Relaxed point defects in Au2InScO4 (P-3m1)

Each is one defect in a periodic cell, named by the atoms that it adds and removes. Nearby atoms may have rearranged, and its site needn't be the most stable one. Unless it was free, the lattice is the bulk crystal's, which may come from another functional.

In in place of one O atom (Au18In10O35Sc9, charge +3), loosely relaxed in r2SCAN:
72
Lattice="9.8309 0 0 4.9155 8.5138 0 0 0 12.2736" pbc="T T T"
In 1.663 2.764 0.092
In 8.171 2.755 0.1
O 4.925 4.681 1.041
O 6.498 7.512 0.956
O 13.165 7.507 0.952
O 3.294 1.812 1.109
O 6.523 1.795 1.107
O 8.156 4.714 1.117
O 11.527 4.723 1.106
O 9.831 7.505 1.063
Au 9.771 1.198 1.966
Au 6.541 7.592 3.012
Au 13.116 7.574 3.007
Au 4.934 4.746 3.077
Au 7.969 4.895 3.145
Au 11.747 4.931 3.136
Au 9.823 7.569 3.095
Au 3.251 1.919 3.155
Au 6.562 1.884 3.152
In 9.878 3.201 3.54
O 6.554 7.651 5.036
O 13.099 7.65 5.031
O 4.917 4.807 5.093
O 9.825 7.617 5.112
O 3.215 2.025 5.172
O 6.607 2.017 5.169
O 9.834 2.105 5.235
O 8.202 4.775 5.169
O 11.459 4.777 5.159
Sc 9.828 0.104 6.019
Sc 3.273 0.092 6.067
Sc 6.548 0.091 6.076
Sc 4.916 2.922 6.121
Sc 6.541 5.774 6.115
Sc 13.119 5.776 6.114
Sc 9.826 5.797 6.245
Sc 8.167 2.913 6.392
Sc 11.495 2.912 6.407
O 4.914 6.754 7.01
O 1.628 0.957 7.099
O 4.911 1.015 7.067
O 8.199 0.957 7.097
O 3.33 3.916 7.143
O 6.502 3.91 7.147
O 8.161 6.732 7.092
O 11.498 6.727 7.088
O 9.829 3.928 7.236
Au 4.917 6.577 9.017
Au 4.909 0.949 9.113
Au 1.661 0.969 9.131
Au 8.168 0.966 9.13
Au 8.187 6.646 9.13
Au 11.469 6.644 9.126
Au 3.274 3.782 9.17
Au 6.558 3.775 9.177
Au 9.83 3.785 9.277
O 4.926 6.405 11.051
O 1.651 0.937 11.193
O 4.913 0.883 11.181
O 8.186 0.93 11.189
O 3.249 3.669 11.219
O 6.594 3.667 11.227
O 8.208 6.553 11.185
O 11.466 6.552 11.179
O 9.834 3.664 11.351
In 4.921 8.314 11.852
In 3.283 5.582 12.183
In 6.565 5.582 12.195
In 8.202 8.449 12.245
In 11.459 8.446 12.233
In 4.917 2.763 12.257
In 9.837 5.626 12.268

In in place of one O atom (Au18In10O35Sc9, charge +2, atomic moments summing to 0.8 μB), loosely relaxed in r2SCAN:
72
Lattice="9.8309 0 0 4.9155 8.5138 0 0 0 12.2736" pbc="T T T"
In 9.833 5.609 0.003
In 1.645 2.736 0.095
In 8.181 2.731 0.096
O 4.92 4.673 1.033
O 6.538 7.473 0.959
O 13.127 7.476 0.961
O 3.305 1.801 1.106
O 6.512 1.79 1.101
O 8.157 4.695 1.112
O 11.518 4.71 1.099
O 9.829 7.497 1.057
Au 9.799 1.245 1.888
Au 6.533 7.6 3.005
Au 13.129 7.6 3.009
Au 6.552 1.898 3.147
Au 4.929 4.754 3.075
Au 11.734 4.953 3.141
Au 9.826 7.569 3.091
Au 3.256 1.918 3.151
Au 7.973 4.894 3.152
In 9.893 3.167 3.568
O 6.546 7.664 5.036
O 13.111 7.666 5.039
O 4.915 4.816 5.099
O 9.828 7.625 5.111
O 3.214 2.036 5.173
O 6.606 2.031 5.169
O 8.197 4.784 5.187
O 11.465 4.791 5.181
O 9.836 2.106 5.318
Sc 9.83 0.115 6.038
Sc 3.275 0.098 6.054
Sc 6.55 0.1 6.061
Sc 4.916 2.933 6.111
Sc 6.541 5.781 6.109
Sc 13.12 5.785 6.115
Sc 9.828 5.802 6.226
Sc 8.171 2.922 6.401
Sc 11.493 2.921 6.421
O 4.917 6.756 7.022
O 1.65 0.957 7.102
O 4.911 1.024 7.058
O 8.179 0.96 7.098
O 8.162 6.742 7.084
O 11.497 6.741 7.084
O 3.338 3.924 7.15
O 6.495 3.92 7.151
O 9.829 3.951 7.247
Au 4.919 6.581 9.03
Au 4.909 0.95 9.105
Au 1.686 0.956 9.124
Au 8.139 0.955 9.122
Au 8.194 6.642 9.122
Au 11.463 6.644 9.122
Au 3.277 3.781 9.177
Au 6.556 3.777 9.18
Au 9.829 3.798 9.278
O 4.924 6.417 11.064
O 1.679 0.914 11.166
O 4.913 0.878 11.171
O 8.154 0.91 11.164
O 3.241 3.659 11.221
O 6.593 3.657 11.225
O 8.215 6.537 11.173
O 11.454 6.538 11.17
O 9.831 3.663 11.335
In 4.921 8.327 11.887
In 3.274 5.574 12.188
In 6.569 5.57 12.198
In 8.205 8.438 12.238
In 11.455 8.435 12.231
In 4.913 2.757 12.256

In in place of one Au atom (Au17In10O36Sc9, charge +2), loosely relaxed in r2SCAN:
72
Lattice="9.8309 0 0 4.9155 8.5138 0 0 0 12.2736" pbc="T T T"
In 4.913 2.824 0.017
In 4.911 8.507 0.041
O 3.236 1.888 1.081
O 6.566 1.873 1.08
O 4.916 4.725 1.075
O 8.188 4.703 1.085
O 11.485 4.718 1.08
O 6.554 7.551 1.08
O 9.821 7.561 1.077
O 13.091 7.551 1.079
O 9.839 1.93 1.158
Au 3.161 1.899 3.119
Au 6.596 1.86 3.119
In 9.998 2.507 3.141
Au 4.935 4.735 3.114
Au 8.182 4.662 3.117
Au 11.56 4.759 3.119
Au 13.075 7.539 3.115
Au 6.56 7.556 3.113
Au 9.821 7.564 3.115
O 3.224 1.896 5.14
O 6.578 1.883 5.141
O 9.843 1.926 5.086
O 4.916 4.731 5.134
O 8.19 4.691 5.131
O 11.482 4.701 5.139
O 13.092 7.549 5.135
O 6.555 7.553 5.129
O 9.826 7.56 5.137
Sc 4.915 2.829 6.101
Sc 9.828 5.683 6.146
Sc 4.912 8.499 6.097
Sc 8.189 8.503 6.143
Sc 8.175 2.828 6.233
Sc 3.286 5.677 6.164
Sc 6.545 5.671 6.153
Sc 11.464 8.506 6.152
Sc 1.654 2.83 6.289
O 1.616 0.915 7.118
O 8.212 0.924 7.111
O 4.906 0.951 7.103
O 3.308 3.784 7.123
O 6.532 3.777 7.116
O 9.823 3.799 7.129
O 4.92 6.637 7.106
O 8.191 6.609 7.107
O 11.462 6.609 7.112
Au 4.92 6.635 9.149
Au 1.612 0.915 9.16
Au 4.907 0.944 9.15
Au 8.212 0.926 9.158
Au 3.307 3.784 9.156
Au 6.538 3.773 9.155
Au 9.823 3.797 9.164
Au 8.191 6.61 9.15
Au 11.46 6.613 9.152
O 1.612 0.926 11.219
O 4.906 0.943 11.214
O 8.214 0.931 11.222
O 3.294 3.777 11.206
O 6.543 3.77 11.209
O 9.825 3.786 11.217
O 4.918 6.634 11.207
O 8.191 6.607 11.208
O 11.464 6.608 11.207
In 1.644 2.832 12.199
In 8.182 2.824 12.234
In 3.287 5.675 12.239
In 6.547 5.668 12.245
In 9.828 5.676 12.271
In 8.184 8.502 12.262
In 11.464 8.502 12.256

In in place of one Au atom (Au17In10O36Sc9, charge +1, atomic moments summing to 0.8 μB), loosely relaxed in r2SCAN:
72
Lattice="9.8309 0 0 4.9155 8.5138 0 0 0 12.2736" pbc="T T T"
In 4.912 2.824 0.019
In 9.83 5.674 0.005
In 4.91 8.505 0.012
O 3.248 1.885 1.076
O 6.559 1.876 1.076
O 9.83 1.891 1.067
O 4.916 4.727 1.072
O 8.185 4.708 1.076
O 11.487 4.728 1.069
O 6.554 7.553 1.075
O 9.823 7.563 1.073
O 13.095 7.552 1.072
Au 3.186 1.891 3.124
Au 6.578 1.871 3.121
In 9.999 2.463 3.125
Au 4.923 4.73 3.114
Au 8.167 4.675 3.127
Au 11.552 4.774 3.133
Au 13.086 7.549 3.112
Au 6.554 7.55 3.114
Au 9.822 7.561 3.112
O 6.575 1.89 5.149
O 4.916 4.735 5.14
O 6.555 7.551 5.136
O 9.827 7.561 5.136
O 13.097 7.551 5.137
O 3.235 1.898 5.155
O 9.839 1.912 5.159
O 8.184 4.701 5.158
O 11.486 4.711 5.174
Sc 4.916 2.831 6.099
Sc 9.83 5.68 6.134
Sc 4.913 8.51 6.099
Sc 8.191 8.506 6.133
Sc 11.464 8.509 6.14
Sc 8.185 2.827 6.227
Sc 3.282 5.678 6.165
Sc 6.549 5.672 6.159
Sc 1.647 2.83 6.281
O 1.631 0.91 7.122
O 4.909 0.949 7.102
O 8.196 0.919 7.115
O 3.312 3.784 7.13
O 6.529 3.778 7.123
O 9.823 3.808 7.137
O 4.919 6.636 7.113
O 8.196 6.62 7.112
O 11.462 6.623 7.115
Au 4.91 0.942 9.148
Au 1.631 0.912 9.155
Au 8.189 0.92 9.152
Au 3.309 3.782 9.16
Au 6.534 3.774 9.158
Au 9.823 3.808 9.164
Au 4.92 6.628 9.151
Au 8.196 6.616 9.152
Au 11.456 6.621 9.152
O 1.635 0.921 11.202
O 4.909 0.942 11.208
O 8.189 0.922 11.202
O 3.292 3.774 11.206
O 6.542 3.77 11.209
O 9.826 3.795 11.206
O 4.919 6.621 11.205
O 8.194 6.609 11.207
O 11.462 6.613 11.203
In 1.638 2.828 12.211
In 8.186 2.82 12.234
In 3.282 5.672 12.248
In 6.552 5.666 12.258
In 8.188 8.503 12.265
In 11.463 8.502 12.263
